Relaxed structures from a DFT study of these cases:
- an inhibitor layer of trimethylamine (bound by NMe3 → C3H8N* + ½ H2) on bare W(110)
- a full inhibitor layer of trimethylamine (bound by NMe3 → C3H8N* + ½ H2) on bare W(110)

They can include metastable forms and reference structures, such as a clean host or a free molecule. Learned potentials proposed many of the starting structures, and made any amorphous part.

A slab (C12H32N4W84), relaxed in r2SCAN+rVV10 with the first 42 atoms held:
132
Lattice="12.9382 0 0 -5.9863 11.47 0 0 0 22.5" pbc="T T F"
W 3.862 0.273 6
W 11.586 0.819 6
W 6.373 1.365 6
W 1.159 1.912 6
W 8.883 2.458 6
W 3.669 3.004 6
W -1.545 3.55 6
W 6.179 4.096 6
W 0.965 4.643 6
W 8.69 5.189 6
W 3.476 5.735 6
W -1.738 6.281 6
W 5.986 6.827 6
W 0.772 7.374 6
W 8.497 7.92 6
W 3.283 8.466 6
W -1.931 9.012 6
W 5.793 9.558 6
W 0.579 10.104 6
W -4.635 10.651 6
W 3.09 11.197 6
W 0 0 8.235
W 7.724 0.546 8.235
W 2.51 1.092 8.235
W 10.235 1.639 8.235
W 5.021 2.185 8.235
W -0.193 2.731 8.235
W 7.531 3.277 8.235
W 2.317 3.823 8.235
W 10.042 4.37 8.235
W 4.828 4.916 8.235
W -0.386 5.462 8.235
W 7.338 6.008 8.235
W 2.124 6.554 8.235
W -3.09 7.101 8.235
W 4.635 7.647 8.235
W -0.579 8.193 8.235
W 7.145 8.739 8.235
W 1.931 9.285 8.235
W -3.283 9.832 8.235
W 4.441 10.378 8.235
W -0.772 10.924 8.235
W 3.86 0.268 10.484
W 11.599 0.833 10.473
W 6.369 1.357 10.472
W 1.157 1.909 10.464
W 8.889 2.464 10.47
W 3.665 2.995 10.468
W -1.541 3.555 10.485
W 6.171 4.086 10.471
W 0.963 4.633 10.482
W 8.684 5.194 10.463
W 3.477 5.742 10.473
W -1.741 6.27 10.472
W 5.991 6.83 10.464
W 0.775 7.382 10.481
W 8.5 7.928 10.477
W 3.278 8.462 10.485
W -1.935 9.01 10.481
W 5.784 9.555 10.468
W 0.581 10.101 10.464
W -4.633 10.647 10.483
W 3.081 11.184 10.477
W 0.016 0.026 12.617
W 7.748 0.547 12.607
W 2.515 1.083 12.644
W 10.219 1.621 12.62
W 7.564 3.27 12.615
W 2.328 3.847 12.607
W 4.828 4.906 12.601
W 7.304 5.95 12.617
W -3.137 7.098 12.641
W -0.593 8.196 12.612
W 4.481 10.406 12.617
W -0.783 10.903 12.637
W 5.04 2.178 12.732
W -0.205 2.718 12.735
W 10.041 4.362 12.682
W -0.41 5.488 12.667
W 2.118 6.524 12.654
W 4.641 7.663 12.673
W 7.117 8.706 12.654
W 1.946 9.305 12.735
W -3.309 9.81 12.764
C 4.265 0.882 14.408
C -4.157 8.447 14.375
C -1.277 4.448 14.499
C 3.002 7.634 14.451
H -3.707 7.471 14.723
H 7.707 8.365 14.716
H -1.271 11.378 14.737
H 3.212 0.868 14.786
H 10.569 4.37 14.77
H 4.077 7.63 14.785
N -0.615 3.162 14.928
N 2.366 8.917 14.919
N 5.018 2.019 14.982
H 2.557 6.784 15.007
H 10.488 2.132 15.108
H -0.926 5.275 15.144
N -3.494 9.579 15.072
H 4.229 9.906 15.062
H 6.744 0.852 15.198
H 3.296 3.171 15.236
H 1.192 4.164 15.29
H 0.554 7.937 15.305
H -1.725 8.495 15.325
H -5.298 10.627 15.27
C 3.305 9.782 15.645
C 6.205 1.628 15.747
C 11.415 2.28 15.676
H 11.893 1.311 15.823
C 4.21 2.942 15.782
C 0.551 3.429 15.783
C 1.212 8.66 15.793
H 2.853 10.762 15.795
H 1.106 2.5 15.917
H 6.859 2.496 15.854
H 4.773 3.867 15.921
C -2.385 9.129 15.92
H 0.668 9.594 15.936
C -4.435 10.359 15.883
H -3.947 11.27 16.233
H -1.827 9.994 16.28
H 11.161 2.734 16.645
H 3.569 9.327 16.611
H 5.911 1.254 16.739
H 3.973 2.497 16.759
H 0.226 3.816 16.759
H 1.548 8.266 16.762
H -2.77 8.566 16.781
H -4.764 9.771 16.751
